Relaxed structures from a DFT study of interstitial F at the coherent twin boundary on (111) in Ru (Fm-3m)

They can include metastable forms and reference structures, such as a clean host or a free molecule. Learned potentials proposed many of the starting structures, and made any amorphous part.

A guest at one site (FRu192), relaxed in r2SCAN:
193
Lattice="8.0305 -4.6364 0 0 9.2729 0 0 0 34.8831" pbc="T T T"
Ru 6.693 -2.319 0.029
Ru 0 0 0.03
Ru 2.676 0 0.03
Ru 5.355 -0.001 0.029
Ru 1.338 2.317 0.03
Ru 4.014 2.317 0.029
Ru 6.691 2.317 0.029
Ru -0.001 4.637 0.029
Ru 2.677 4.637 0.029
Ru 5.352 4.636 0.029
Ru 1.338 6.955 0.029
Ru 4.016 6.953 0.029
Ru 5.357 -3.09 2.212
Ru 8.029 -3.091 2.214
Ru 4.014 -0.773 2.219
Ru 6.692 -0.777 2.212
Ru 2.678 1.546 2.214
Ru 5.35 1.547 2.212
Ru 1.338 3.862 2.219
Ru 4.015 3.86 2.212
Ru 6.693 3.864 2.219
Ru 0.003 6.183 2.212
Ru 2.674 6.183 2.212
Ru 1.338 8.498 2.214
Ru 2.68 -1.543 4.381
Ru 5.351 -1.545 4.371
Ru 1.338 0.772 4.384
Ru 4.015 0.768 4.381
Ru 6.692 0.772 4.368
Ru 0.004 3.092 4.381
Ru 2.673 3.092 4.381
Ru 5.356 3.092 4.371
Ru 8.027 3.093 4.381
Ru 1.338 5.406 4.371
Ru 4.015 5.409 4.368
Ru 6.692 5.404 4.381
Ru 6.702 -2.325 6.621
Ru 0.003 0.001 6.589
Ru 2.673 0.001 6.589
Ru 5.368 0.012 6.584
Ru 8.013 0.006 6.584
Ru 1.338 2.314 6.589
Ru 4.005 2.312 6.621
Ru 6.695 2.299 6.584
Ru 2.694 4.642 6.584
Ru 5.339 4.648 6.584
Ru 4.012 6.936 6.584
Ru 1.338 6.966 6.621
Ru 8.028 -3.09 8.746
Ru 4.06 -0.799 8.697
Ru 6.707 -0.774 8.735
Ru 2.679 1.547 8.746
Ru 5.345 1.532 8.735
Ru 8.023 1.558 8.735
Ru 6.647 3.837 8.697
Ru 1.338 3.915 8.697
Ru 4 3.863 8.735
Ru 2.684 6.195 8.735
Ru 5.362 6.168 8.735
Ru 1.338 8.496 8.746
Ru 2.936 -0.15 10.789
Ru 1.338 2.617 10.789
Ru 7.771 4.486 10.789
Ru 4.066 -2.331 10.891
Ru 6.716 -2.333 10.901
Ru 5.39 -0.038 10.891
Ru 3.991 2.304 10.901
Ru 6.641 2.305 10.891
Ru 5.317 4.598 10.891
Ru 0.014 4.686 10.891
Ru 2.662 4.686 10.891
Ru 1.338 6.982 10.901
F 1.338 0.772 11.534
Ru 6.691 -3.859 13.132
Ru 5.366 -1.553 13.133
Ru 8.025 -1.548 13.132
Ru 4.016 0.778 13.132
Ru 6.692 0.772 13.125
Ru 2.682 3.088 13.132
Ru 5.341 3.083 13.133
Ru 1.338 5.423 13.133
Ru 4.015 5.409 13.125
Ru 0.004 7.723 13.132
Ru 2.672 7.723 13.132
Ru 1.338 0.772 13.507
Ru 5.356 -3.079 15.31
Ru 4.02 -0.776 15.312
Ru 6.682 -0.781 15.31
Ru 5.351 1.558 15.31
Ru 1.338 3.868 15.312
Ru 4.025 3.855 15.31
Ru 6.687 3.861 15.312
Ru 0.012 6.177 15.31
Ru 2.665 6.177 15.31
Ru 7.978 -3.061 15.367
Ru 2.729 1.575 15.367
Ru 1.338 8.439 15.367
Ru 6.676 -2.309 17.535
Ru 2.681 -0.003 17.523
Ru 5.353 0.004 17.504
Ru 8.027 -0.003 17.504
Ru 1.338 2.323 17.523
Ru 4.031 2.327 17.535
Ru 6.696 2.316 17.504
Ru 2.68 4.634 17.504
Ru 5.354 4.64 17.504
Ru 8.026 4.633 17.523
Ru 1.338 6.935 17.535
Ru 4.011 6.952 17.504
Ru 6.691 -3.863 19.701
Ru 5.35 -1.544 19.699
Ru 8.029 -1.546 19.701
Ru 1.338 0.772 19.697
Ru 4.016 0.774 19.701
Ru 6.692 0.772 19.696
Ru 2.678 3.09 19.701
Ru 5.357 3.092 19.699
Ru 1.338 5.404 19.699
Ru 4.015 5.409 19.696
Ru 0.001 7.726 19.701
Ru 2.676 7.726 19.701
Ru 1.338 -0.773 21.862
Ru 4.014 -0.773 21.864
Ru 6.691 -0.771 21.86
Ru 0 1.545 21.862
Ru 2.676 1.545 21.862
Ru 5.356 1.545 21.86
Ru 8.029 1.543 21.86
Ru 1.338 3.862 21.864
Ru 4.016 3.865 21.86
Ru 6.693 3.864 21.864
Ru 2.678 6.179 21.86
Ru 5.351 6.182 21.86
Ru 4.015 -2.319 24.08
Ru 6.692 -2.319 24.08
Ru 0.001 0 24.083
Ru 2.676 0 24.083
Ru 5.354 -0.001 24.08
Ru 1.338 2.317 24.083
Ru 4.015 2.318 24.08
Ru 6.692 2.318 24.08
Ru 0 4.636 24.08
Ru 2.676 4.636 24.08
Ru 5.353 4.636 24.08
Ru 1.338 6.954 24.08
Ru 6.692 -3.864 26.213
Ru 2.677 -1.546 26.213
Ru 5.353 -1.546 26.213
Ru 1.338 0.772 26.214
Ru 4.015 0.772 26.213
Ru 6.692 0.772 26.214
Ru 0 3.091 26.213
Ru 2.677 3.091 26.213
Ru 5.354 3.09 26.213
Ru 1.338 5.409 26.213
Ru 4.015 5.409 26.214
Ru 0 7.727 26.213
Ru 6.691 -2.319 28.346
Ru 0 0 28.347
Ru 2.676 0 28.347
Ru 5.354 0 28.346
Ru 1.338 2.317 28.347
Ru 4.016 2.318 28.346
Ru 6.692 2.317 28.346
Ru -0.001 4.636 28.346
Ru 2.677 4.636 28.346
Ru 5.353 4.636 28.346
Ru 1.338 6.954 28.346
Ru 4.015 6.954 28.346
Ru 5.354 -3.092 30.566
Ru 1.338 -0.773 30.566
Ru 4.015 -0.773 30.566
Ru 6.692 -0.773 30.566
Ru 0 1.545 30.566
Ru 2.676 1.545 30.566
Ru 5.353 1.545 30.566
Ru 1.338 3.863 30.566
Ru 4.015 3.863 30.566
Ru 6.692 3.863 30.566
Ru 0 6.182 30.566
Ru 2.677 6.182 30.566
Ru 2.677 -1.545 32.727
Ru 5.354 -1.546 32.727
Ru 1.338 0.772 32.727
Ru 4.015 0.771 32.727
Ru 6.692 0.772 32.727
Ru 0.001 3.091 32.727
Ru 2.676 3.091 32.727
Ru 5.353 3.09 32.727
Ru 1.338 5.409 32.727
Ru 4.015 5.409 32.727
Ru 6.692 5.408 32.727
Ru -0.001 7.727 32.727

A guest at one site (FRu192), relaxed in r2SCAN:
193
Lattice="8.0305 -4.6364 0 0 9.2729 0 0 0 34.8831" pbc="T T T"
Ru 8.03 -4.636 0.057
Ru 4.016 -2.318 0.057
Ru 6.692 -2.317 0.059
Ru 2.678 0 0.057
Ru 5.355 0 0.057
Ru 1.338 2.32 0.057
Ru 4.016 2.319 0.059
Ru 6.691 2.318 0.057
Ru 0 4.638 0.057
Ru 2.677 4.638 0.057
Ru 5.353 4.637 0.057
Ru 1.338 6.955 0.059
Ru 5.354 -3.091 2.243
Ru 1.338 -0.77 2.244
Ru 4.015 -0.772 2.242
Ru 6.693 -0.772 2.243
Ru 0.001 1.545 2.244
Ru 2.676 1.545 2.244
Ru 5.353 1.546 2.243
Ru 1.338 3.864 2.242
Ru 4.015 3.864 2.243
Ru 6.693 3.865 2.242
Ru 0 6.183 2.243
Ru 2.677 6.183 2.243
Ru 6.692 -3.862 4.403
Ru 2.676 -1.546 4.403
Ru 5.353 -1.545 4.403
Ru 8.03 -1.545 4.403
Ru 1.338 0.773 4.405
Ru 4.016 0.774 4.403
Ru 6.692 0.773 4.404
Ru 2.678 3.092 4.403
Ru 5.354 3.092 4.403
Ru 1.338 5.41 4.403
Ru 4.015 5.41 4.404
Ru 0.001 7.727 4.403
Ru 4.015 -2.317 6.622
Ru 6.692 -2.318 6.623
Ru 0 0.001 6.623
Ru 2.677 0.001 6.623
Ru 5.354 0.001 6.622
Ru 1.338 2.319 6.623
Ru 4.015 2.319 6.623
Ru 6.692 2.319 6.622
Ru 0 4.637 6.622
Ru 2.677 4.637 6.622
Ru 5.354 4.637 6.622
Ru 1.338 6.956 6.623
Ru 5.354 -3.09 8.755
Ru 1.338 -0.772 8.754
Ru 4.016 -0.772 8.755
Ru 6.692 -0.772 8.755
Ru 0 1.546 8.754
Ru 2.677 1.546 8.754
Ru 5.354 1.546 8.755
Ru 1.338 3.865 8.755
Ru 4.015 3.864 8.755
Ru 6.692 3.864 8.755
Ru 0 6.183 8.755
Ru 2.677 6.183 8.755
Ru 4.015 -2.317 10.887
Ru 6.692 -2.317 10.887
Ru 0 0.001 10.887
Ru 2.677 0.001 10.887
Ru 5.353 0.001 10.887
Ru 1.338 2.319 10.887
Ru 4.016 2.319 10.887
Ru 6.692 2.319 10.887
Ru 0 4.637 10.887
Ru 2.677 4.637 10.887
Ru 5.354 4.637 10.887
Ru 1.338 6.955 10.887
Ru 6.692 -3.863 13.106
Ru 2.677 -1.545 13.106
Ru 5.353 -1.544 13.108
Ru 1.338 0.773 13.1
Ru 4.015 0.773 13.106
Ru 6.692 0.773 13.107
Ru 0 3.092 13.106
Ru 2.677 3.092 13.106
Ru 5.354 3.092 13.108
Ru 1.338 5.409 13.108
Ru 4.015 5.41 13.107
Ru 0 7.728 13.106
Ru 5.355 -3.09 15.265
Ru 1.338 -0.77 15.267
Ru 4.015 -0.772 15.271
Ru 6.693 -0.773 15.265
Ru 0.001 1.545 15.267
Ru 2.676 1.545 15.267
Ru 5.353 1.546 15.265
Ru 1.338 3.864 15.271
Ru 4.015 3.864 15.265
Ru 6.692 3.865 15.271
Ru 0 6.184 15.265
Ru 2.677 6.184 15.265
Ru 6.69 -2.316 17.446
Ru 4.017 2.32 17.446
Ru 1.338 6.953 17.446
Ru 4.015 -2.318 17.452
Ru 0.001 0.001 17.454
Ru 2.676 0.001 17.454
Ru 5.354 0.001 17.452
Ru 1.338 2.318 17.454
Ru 6.692 2.319 17.452
Ru 0 4.637 17.452
Ru 2.677 4.637 17.452
Ru 5.354 4.637 17.452
Ru 5.385 -1.563 19.622
Ru 2.682 -1.544 19.638
Ru 4.017 0.769 19.638
Ru 0.003 3.095 19.638
Ru 2.674 3.095 19.638
Ru 5.322 3.073 19.622
Ru 8.026 3.093 19.638
Ru 1.338 5.446 19.622
Ru 6.691 5.405 19.638
Ru 1.338 0.773 19.651
Ru 6.692 0.773 19.657
Ru 4.015 5.41 19.657
Ru 1.338 -0.767 21.812
Ru 4.04 -0.786 21.763
Ru 6.699 -0.765 21.808
Ru 0.004 1.544 21.812
Ru 2.673 1.544 21.812
Ru 5.356 1.537 21.808
Ru 8.021 1.549 21.808
Ru 1.338 3.893 21.763
Ru 4.009 3.871 21.808
Ru 6.668 3.85 21.763
Ru 2.686 6.185 21.808
Ru 5.351 6.173 21.808
Ru 2.957 -0.161 23.886
Ru 1.338 2.642 23.886
Ru 7.75 4.475 23.886
Ru 4.074 -2.342 24.074
Ru 6.717 -2.332 24.069
Ru 5.404 -0.038 24.074
Ru 3.99 2.305 24.069
Ru 6.634 2.294 24.074
Ru 5.303 4.599 24.074
Ru 0.008 4.7 24.074
Ru 2.669 4.7 24.074
Ru 1.338 6.984 24.069
F 1.338 0.773 24.575
Ru 5.369 -1.553 26.215
Ru 2.685 -1.523 26.208
Ru 4.001 0.756 26.208
Ru 6.692 0.773 26.201
Ru 0.023 3.088 26.208
Ru 2.654 3.088 26.208
Ru 5.339 3.083 26.215
Ru 8.022 3.113 26.208
Ru 1.338 5.427 26.215
Ru 4.015 5.41 26.201
Ru 6.707 5.392 26.208
Ru 1.338 0.773 26.566
Ru 4.023 -2.308 28.353
Ru 6.681 -2.311 28.371
Ru 2.738 -0.034 28.429
Ru 5.349 -0.011 28.353
Ru 4.027 2.326 28.371
Ru 6.684 2.329 28.353
Ru 1.338 2.389 28.429
Ru 0.012 4.639 28.353
Ru 2.665 4.639 28.353
Ru 5.358 4.626 28.353
Ru 7.97 4.602 28.429
Ru 1.338 6.942 28.371
Ru 1.338 -0.771 30.605
Ru 4.028 -0.779 30.608
Ru 6.695 -0.771 30.581
Ru 0 1.546 30.605
Ru 2.676 1.546 30.605
Ru 5.353 1.543 30.581
Ru 8.028 1.548 30.581
Ru 1.338 3.879 30.608
Ru 4.013 3.865 30.581
Ru 6.68 3.857 30.608
Ru 2.679 6.185 30.581
Ru 5.354 6.18 30.581
Ru 2.68 -1.546 32.758
Ru 5.362 -1.55 32.756
Ru 1.338 0.773 32.751
Ru 4.018 0.771 32.758
Ru 6.692 0.773 32.755
Ru 0.001 3.095 32.758
Ru 2.676 3.095 32.758
Ru 5.345 3.087 32.756
Ru 8.027 3.091 32.758
Ru 1.338 5.42 32.756
Ru 4.015 5.41 32.755
Ru 6.69 5.408 32.758

A guest at one site (FRu192), relaxed in r2SCAN:
193
Lattice="8.0305 -4.6364 0 0 9.2729 0 0 0 34.8831" pbc="T T T"
Ru 6.69 -2.318 0.017
Ru 2.677 -0.001 0.016
Ru 5.354 0.001 0.013
Ru 8.029 -0.001 0.013
Ru 1.338 2.318 0.016
Ru 4.017 2.319 0.017
Ru 6.693 2.316 0.013
Ru 2.678 4.636 0.013
Ru 5.353 4.637 0.013
Ru 8.03 4.635 0.016
Ru 1.338 6.952 0.017
Ru 4.014 6.953 0.013
Ru 5.351 -3.089 2.197
Ru 8.029 -3.091 2.198
Ru 4.013 -0.772 2.195
Ru 6.688 -0.773 2.197
Ru 2.678 1.546 2.198
Ru 5.355 1.548 2.197
Ru 1.338 3.861 2.195
Ru 4.019 3.863 2.197
Ru 6.694 3.864 2.195
Ru 0.001 6.178 2.197
Ru 2.675 6.178 2.197
Ru 1.338 8.498 2.198
Ru 6.686 -3.858 4.356
Ru 5.342 -1.539 4.358
Ru 8.022 -1.545 4.356
Ru 1.338 0.772 4.35
Ru 4.02 0.778 4.356
Ru 6.692 0.772 4.381
Ru 2.685 3.092 4.356
Ru 5.365 3.097 4.358
Ru 1.338 5.395 4.358
Ru 4.015 5.409 4.381
Ru 0.003 7.719 4.356
Ru 2.674 7.719 4.356
Ru 6.688 -2.317 6.571
Ru 2.702 -0.015 6.551
Ru 5.36 -0.003 6.592
Ru 8.029 0.007 6.592
Ru 1.338 2.347 6.551
Ru 4.019 2.32 6.571
Ru 6.686 2.313 6.592
Ru 2.678 4.643 6.592
Ru 5.346 4.633 6.592
Ru 8.005 4.621 6.551
Ru 1.338 6.95 6.571
Ru 4.02 6.949 6.592
Ru 7.965 -3.054 8.588
Ru 2.742 1.583 8.588
Ru 1.338 8.424 8.588
Ru 5.36 -3.088 8.746
Ru 3.996 -0.762 8.749
Ru 6.692 -0.781 8.746
Ru 5.347 1.548 8.746
Ru 1.338 3.841 8.749
Ru 4.015 3.856 8.746
Ru 6.711 3.874 8.749
Ru 0.006 6.185 8.746
Ru 2.67 6.185 8.746
F 1.338 0.772 10.18
Ru 6.701 -2.324 10.908
Ru 5.373 -0.006 10.874
Ru 8.025 0.02 10.874
Ru 4.005 2.312 10.908
Ru 6.677 2.303 10.874
Ru 5.333 4.63 10.874
Ru 2.682 4.656 10.874
Ru 4.03 6.94 10.874
Ru 1.338 6.965 10.908
Ru 2.901 -0.13 11.106
Ru 1.338 2.577 11.106
Ru 7.806 4.506 11.106
Ru 6.683 -3.834 13.157
Ru 5.376 -1.559 13.158
Ru 7.999 -1.553 13.157
Ru 1.338 0.772 13.177
Ru 4.024 0.803 13.157
Ru 6.692 0.772 13.167
Ru 2.708 3.083 13.157
Ru 5.331 3.077 13.158
Ru 1.338 5.435 13.158
Ru 4.015 5.409 13.167
Ru 0.022 7.703 13.157
Ru 2.655 7.703 13.157
Ru 8.026 -3.089 15.319
Ru 4.015 -0.773 15.331
Ru 6.677 -0.761 15.326
Ru 2.681 1.547 15.319
Ru 8.027 1.526 15.326
Ru 5.372 1.551 15.326
Ru 1.338 3.863 15.331
Ru 4.03 3.876 15.326
Ru 6.692 3.863 15.331
Ru 2.68 6.162 15.326
Ru 5.335 6.187 15.326
Ru 1.338 8.494 15.319
Ru 4.016 -2.317 17.508
Ru 6.695 -2.32 17.512
Ru 0.001 0 17.507
Ru 2.676 0 17.507
Ru 5.352 -0.002 17.508
Ru 1.338 2.317 17.507
Ru 4.012 2.316 17.512
Ru 6.691 2.319 17.508
Ru 0.002 4.635 17.508
Ru 2.675 4.635 17.508
Ru 5.355 4.634 17.508
Ru 1.338 6.957 17.512
Ru 6.692 -3.864 19.69
Ru 5.353 -1.546 19.693
Ru 1.338 0.772 19.692
Ru 4.015 0.773 19.69
Ru 6.692 0.772 19.697
Ru -0.001 3.09 19.69
Ru 2.677 3.09 19.69
Ru 5.354 3.091 19.693
Ru 1.338 5.408 19.693
Ru 4.015 5.409 19.697
Ru 0 7.726 19.69
Ru 2.676 7.726 19.69
Ru 1.338 -0.773 21.856
Ru 4.015 -0.773 21.853
Ru 6.692 -0.773 21.851
Ru 0 1.545 21.856
Ru 2.676 1.545 21.856
Ru 5.353 1.544 21.851
Ru 1.338 3.863 21.853
Ru 4.015 3.863 21.851
Ru 6.692 3.863 21.853
Ru 0 6.182 21.851
Ru 2.677 6.182 21.851
Ru 5.354 6.181 21.851
Ru 4.016 -2.318 24.071
Ru 6.692 -2.319 24.072
Ru 2.677 -0.001 24.07
Ru 5.353 -0.001 24.071
Ru 1.338 2.318 24.07
Ru 4.015 2.317 24.072
Ru 6.691 2.318 24.071
Ru 0.001 4.636 24.071
Ru 2.676 4.636 24.071
Ru 5.354 4.635 24.071
Ru 1.338 6.954 24.072
Ru -0.001 9.272 24.07
Ru 6.692 -3.864 26.203
Ru 5.353 -1.546 26.202
Ru 1.338 0.772 26.202
Ru 4.015 0.772 26.203
Ru 6.692 0.772 26.202
Ru 0 3.09 26.203
Ru 2.677 3.09 26.203
Ru 5.354 3.09 26.202
Ru 1.338 5.408 26.202
Ru 4.015 5.409 26.202
Ru 0 7.727 26.203
Ru 2.677 7.727 26.203
Ru 4.015 -2.318 28.335
Ru 6.691 -2.319 28.335
Ru 2.677 -0.001 28.333
Ru 5.352 -0.001 28.335
Ru 1.338 2.318 28.333
Ru 4.016 2.318 28.335
Ru 6.692 2.318 28.335
Ru 0 4.635 28.335
Ru 2.676 4.635 28.335
Ru 5.354 4.636 28.335
Ru 1.338 6.953 28.335
Ru -0.001 9.272 28.333
Ru 1.338 -0.773 30.553
Ru 4.016 -0.774 30.552
Ru 6.692 -0.773 30.553
Ru 0 1.545 30.553
Ru 2.677 1.545 30.553
Ru 5.354 1.544 30.553
Ru 8.03 1.545 30.553
Ru 1.338 3.864 30.552
Ru 4.015 3.864 30.553
Ru 6.691 3.863 30.552
Ru 2.677 6.181 30.553
Ru 5.353 6.181 30.553
Ru 6.693 -3.864 32.712
Ru 2.676 -1.545 32.712
Ru 5.353 -1.546 32.713
Ru 1.338 0.772 32.71
Ru 4.014 0.773 32.712
Ru 6.692 0.772 32.713
Ru 0 3.089 32.712
Ru 2.676 3.089 32.712
Ru 5.354 3.09 32.713
Ru 1.338 5.408 32.713
Ru 4.015 5.409 32.713
Ru 0.001 7.728 32.712

A guest at one site (FRu192), relaxed in r2SCAN:
193
Lattice="8.0305 -4.6364 0 0 9.2729 0 0 0 34.8831" pbc="T T T"
Ru 6.689 -2.321 0.01
Ru 0 0 0.019
Ru 2.676 0.003 0.01
Ru 5.354 0 0.021
Ru 1.341 2.315 0.01
Ru 6.696 2.316 0.01
Ru 2.677 4.636 0.021
Ru 5.354 4.64 0.01
Ru 1.335 6.953 0.01
Ru 5.326 -3.075 2.154
Ru 1.335 -0.771 2.204
Ru 4.013 -0.759 2.2
Ru 6.681 -0.781 2.2
Ru 0 1.541 2.204
Ru 5.366 1.54 2.2
Ru 2.704 1.561 2.154
Ru 1.349 3.855 2.2
Ru 4.017 3.877 2.2
Ru 6.695 3.865 2.204
Ru 0 6.15 2.154
Ru 2.664 6.176 2.2
Ru 6.428 -3.712 4.269
Ru 1.602 0.925 4.269
Ru 0 7.422 4.269
Ru 2.653 -1.532 4.393
Ru 5.301 -1.528 4.392
Ru 6.703 0.718 4.392
Ru 4.057 0.809 4.392
Ru 0 3.063 4.393
Ru 2.729 3.109 4.392
Ru 5.377 3.104 4.393
Ru 1.328 5.354 4.392
Ru 3.973 5.445 4.392
F 0 0 5.013
Ru 3.995 -2.307 6.627
Ru 6.704 -2.311 6.631
Ru 2.677 -0.015 6.631
Ru 5.354 0 6.616
Ru 1.326 2.326 6.631
Ru 4.035 2.329 6.627
Ru 6.679 2.325 6.631
Ru 0 4.613 6.627
Ru 2.677 4.636 6.616
Ru 5.353 4.621 6.631
Ru 1.351 6.961 6.631
Ru 0 0 6.985
Ru 5.35 -3.089 8.775
Ru 1.384 -0.8 8.838
Ru 4.018 -0.775 8.776
Ru 6.692 -0.77 8.776
Ru 2.68 1.547 8.775
Ru 5.351 1.543 8.776
Ru 0 1.598 8.838
Ru 6.646 3.837 8.838
Ru 1.338 3.867 8.776
Ru 4.012 3.861 8.776
Ru 0 6.178 8.775
Ru 2.68 6.18 8.776
Ru 4.021 -2.322 10.916
Ru 6.674 -2.321 10.932
Ru 2.683 0.017 10.932
Ru 5.354 0 10.924
Ru 1.356 2.315 10.932
Ru 4.01 2.315 10.916
Ru 6.703 2.304 10.932
Ru 0 4.642 10.916
Ru 2.677 4.636 10.924
Ru 5.347 4.653 10.932
Ru 1.327 6.94 10.932
Ru 0 0 10.957
Ru 6.694 -3.865 13.144
Ru 2.677 -1.546 13.143
Ru 5.35 -1.54 13.146
Ru 1.336 0.771 13.144
Ru 4.022 0.773 13.146
Ru 6.689 0.766 13.146
Ru 0 3.091 13.143
Ru 2.68 3.096 13.146
Ru 5.353 3.09 13.143
Ru 1.342 5.403 13.146
Ru 4.008 5.409 13.146
Ru 0 7.729 13.144
Ru 5.352 -3.09 15.309
Ru 1.339 -0.773 15.308
Ru 4.013 -0.773 15.306
Ru 6.693 -0.775 15.306
Ru 0 1.546 15.308
Ru 2.678 1.546 15.309
Ru 5.355 1.547 15.306
Ru 1.337 3.861 15.306
Ru 4.017 3.863 15.306
Ru 6.692 3.863 15.308
Ru 0 6.18 15.309
Ru 2.676 6.184 15.306
Ru 4.015 -2.319 17.492
Ru 6.692 -2.319 17.493
Ru 0 0 17.492
Ru 2.677 0 17.493
Ru 5.354 0 17.492
Ru 1.338 2.317 17.493
Ru 4.015 2.318 17.492
Ru 6.692 2.318 17.493
Ru 0 4.636 17.492
Ru 2.677 4.636 17.492
Ru 5.354 4.636 17.493
Ru 1.338 6.954 17.493
Ru 6.691 -3.864 19.678
Ru 2.676 -1.546 19.678
Ru 5.354 -1.546 19.678
Ru 1.339 0.773 19.678
Ru 4.015 0.772 19.678
Ru 6.692 0.772 19.678
Ru 0 3.09 19.678
Ru 2.677 3.09 19.678
Ru 5.354 3.091 19.678
Ru 1.338 5.409 19.678
Ru 4.015 5.409 19.678
Ru 0 7.726 19.678
Ru 5.354 -3.092 21.838
Ru 1.338 -0.773 21.84
Ru 4.016 -0.773 21.839
Ru 6.692 -0.773 21.839
Ru 0 1.545 21.84
Ru 2.676 1.545 21.838
Ru 5.354 1.545 21.839
Ru 1.339 3.864 21.839
Ru 4.015 3.864 21.839
Ru 6.692 3.863 21.84
Ru 0 6.182 21.838
Ru 2.677 6.181 21.839
Ru 4.015 -2.319 24.059
Ru 6.692 -2.318 24.059
Ru 0 0 24.058
Ru 2.677 -0.001 24.059
Ru 5.354 0 24.059
Ru 1.338 2.318 24.059
Ru 4.015 2.318 24.059
Ru 6.691 2.318 24.059
Ru 0 4.636 24.059
Ru 2.677 4.636 24.059
Ru 5.353 4.635 24.059
Ru 1.339 6.954 24.059
Ru 6.692 -3.864 26.191
Ru 2.677 -1.546 26.191
Ru 5.354 -1.546 26.191
Ru 1.339 0.772 26.191
Ru 4.015 0.772 26.191
Ru 6.692 0.773 26.191
Ru 0 3.091 26.191
Ru 2.677 3.09 26.191
Ru 5.353 3.09 26.191
Ru 1.338 5.409 26.191
Ru 4.015 5.409 26.191
Ru 0 7.727 26.191
Ru 4.015 -2.319 28.325
Ru 6.692 -2.318 28.323
Ru 0 0 28.321
Ru 2.677 0 28.323
Ru 5.354 0 28.324
Ru 1.339 2.318 28.323
Ru 4.015 2.318 28.325
Ru 6.692 2.317 28.323
Ru 0 4.636 28.325
Ru 2.677 4.636 28.324
Ru 5.353 4.636 28.323
Ru 1.338 6.954 28.323
Ru 5.354 -3.092 30.547
Ru 1.337 -0.773 30.542
Ru 4.015 -0.773 30.542
Ru 6.692 -0.774 30.542
Ru 0 1.544 30.542
Ru 2.676 1.545 30.547
Ru 5.354 1.545 30.542
Ru 1.338 3.863 30.542
Ru 4.016 3.864 30.542
Ru 6.693 3.864 30.542
Ru 0 6.182 30.547
Ru 2.676 6.182 30.542
Ru 6.693 -3.865 32.705
Ru 2.677 -1.546 32.699
Ru 5.353 -1.546 32.705
Ru 1.337 0.772 32.705
Ru 4.015 0.773 32.705
Ru 6.692 0.772 32.705
Ru 0 3.091 32.699
Ru 2.677 3.09 32.705
Ru 5.353 3.09 32.699
Ru 1.338 5.409 32.705
Ru 4.015 5.409 32.705
Ru 0 7.728 32.705
Ru 3.989 -2.304 34.879
Ru 4.041 2.333 34.879
Ru 0 4.606 34.879
